Relaxed structures: Pnma MoO3(100) on F-43m BN(110)

2 cells of MoO3(100) on 3 of BN(110), with [010] along [001]; the film is strained by −1.8% and −2.1% in the plane and +2.6% along its normal. The learned potential PET-MAD placed the film on the substrate, for up to three pairs of terminations. DFT then relaxed up to 6 Å on each side of the interface, with the rest of the substrate held and the rest of the film rigid, and the same atoms of each slab alone.

The strained slab of Pnma MoO3(100) alone (12 Mo and 36 O atoms), relaxed in r2SCAN+rVV10:
48
Lattice="0 3.6106 0 -7.6592 0 0 0 0 33.6" pbc="T T F"
O -5.769 0.714 6.683
O -1.939 0.714 6.683
Mo -5.895 0.715 8.343
Mo -2.065 0.715 8.343
O -7.633 0.716 8.598
O -3.804 0.716 8.598
O -5.615 2.521 8.923
O -1.785 2.521 8.923
O -5.67 0.715 10.794
O -1.84 0.716 10.794
O -7.481 2.521 11.111
O -3.652 2.52 11.111
Mo -5.386 2.52 11.368
Mo -1.556 2.521 11.368
O -5.514 2.521 13.033
O -1.685 2.521 13.033
O -7.43 0.712 13.676
O -3.6 0.712 13.676
Mo -7.297 0.734 15.344
Mo -3.467 0.734 15.344
O -5.564 0.78 15.605
O -1.735 0.78 15.605
O -7.58 2.556 15.918
O -3.75 2.556 15.918
O -7.54 0.745 17.771
O -3.711 0.745 17.771
O -5.725 2.529 18.092
O -1.895 2.529 18.092
Mo -3.993 2.559 18.348
Mo -0.163 2.559 18.348
O -3.864 2.572 20.017
O -0.034 2.572 20.017
O -5.78 0.767 20.668
O -1.95 0.767 20.668
Mo -5.902 0.765 22.334
Mo -2.072 0.765 22.334
O -7.634 0.764 22.599
O -3.804 0.764 22.599
O -5.622 2.569 22.905
O -1.793 2.569 22.905
O -5.673 0.764 24.774
O -1.844 0.764 24.774
O -7.491 2.57 25.109
O -3.662 2.57 25.109
Mo -5.4 2.566 25.362
Mo -1.571 2.566 25.362
O -5.53 2.567 27.022
O -1.7 2.567 27.022
